Relaxed structures: In0.5625Ga0.4375As0.875P0.125/In0.0625Al0.9375As on InP(001)

Each layer is strained to the substrate's lattice, and an alloy is one quasirandom cell.

A superlattice of the two layers (Al22As45Ga9In17P3), relaxed in r2SCAN:
96
Lattice="8.3226 0 0 0 8.3226 0 0 0 34.036" pbc="T T T"
Ga 4.191 8.305 0.66
In 8.301 8.314 0.651
In 4.219 4.182 0.806
In 8.256 4.188 0.756
As 2.179 8.322 2.057
As 6.151 8.243 2.151
As 2.064 4.153 2.26
P 6.25 4.26 2.34
Ga 6.228 6.266 3.636
In 2.101 2.005 3.72
In 6.222 2.07 3.684
In 2.092 6.307 3.706
As 4.284 6.336 5.139
As 8.2 6.345 5.115
As 8.312 1.974 5.244
As 4.171 1.986 5.294
In 8.279 4.196 6.641
Ga 8.275 8.281 6.624
In 4.196 4.213 6.665
Ga 4.208 8.269 6.651
As 2.068 8.206 7.948
As 6.255 8.308 8.064
As 2.077 4.274 8.157
As 6.237 4.162 8.267
In 2.096 2.021 9.496
Ga 6.236 2.017 9.502
Ga 2.036 6.3 9.51
Ga 6.282 6.296 9.517
P 8.315 6.274 10.791
As 4.166 6.362 10.844
As 8.213 2.066 10.914
As 4.279 1.959 10.973
In 4.234 4.207 12.339
In 8.238 4.254 12.353
In 8.287 8.246 12.386
Ga 4.211 8.271 12.389
As 2.088 4.166 13.791
As 2.185 8.306 13.776
P 6.219 4.288 13.919
As 6.149 8.196 13.91
In 2.119 2.078 15.331
In 6.208 2.128 15.295
Ga 6.193 6.185 15.348
In 2.123 6.232 15.357
As 8.222 6.145 16.748
As 8.315 2.171 16.824
As 4.175 2.084 16.946
As 4.259 6.226 16.889
Al 8.304 4.176 18.219
Al 4.191 8.307 18.246
In 8.295 8.298 18.234
Al 4.178 4.168 18.263
As 2.071 4.18 19.589
As 6.251 4.162 19.628
As 2.175 8.307 19.661
As 6.147 8.321 19.72
Al 2.092 2.095 20.963
Al 6.232 2.098 21.007
Al 2.093 6.23 20.992
Al 6.23 6.224 21.011
As 0.01 2.079 22.329
As 4.151 2.092 22.349
As 0.004 6.244 22.339
As 4.156 6.232 22.362
Al 0.003 0.002 23.695
Al 4.158 0.003 23.701
Al 0.004 4.16 23.69
Al 4.157 4.16 23.696
As 2.089 4.162 25.036
As 6.233 4.161 25.031
As 2.077 0.001 25.062
As 6.245 0.002 25.057
Al 2.091 2.097 26.396
Al 6.231 2.096 26.397
Al 2.092 6.228 26.397
Al 6.23 6.229 26.398
As 0.002 2.184 27.707
As 0.003 6.143 27.712
As 4.159 2.081 27.769
As 4.158 6.246 27.775
Al 4.156 0.006 29.14
Al 4.159 4.16 29.128
In 0.01 0.005 29.156
Al 0.004 4.16 29.168
As 2.107 4.156 30.524
As 6.218 4.161 30.505
As 2.188 0.012 30.612
As 6.138 0.006 30.578
Al 2.121 2.103 31.936
Al 6.207 2.094 31.887
Al 2.119 6.226 31.899
Al 6.206 6.234 31.875
As 8.314 6.219 33.143
As 8.301 2.117 33.179
As 4.192 2.036 33.315
As 4.174 6.289 33.277
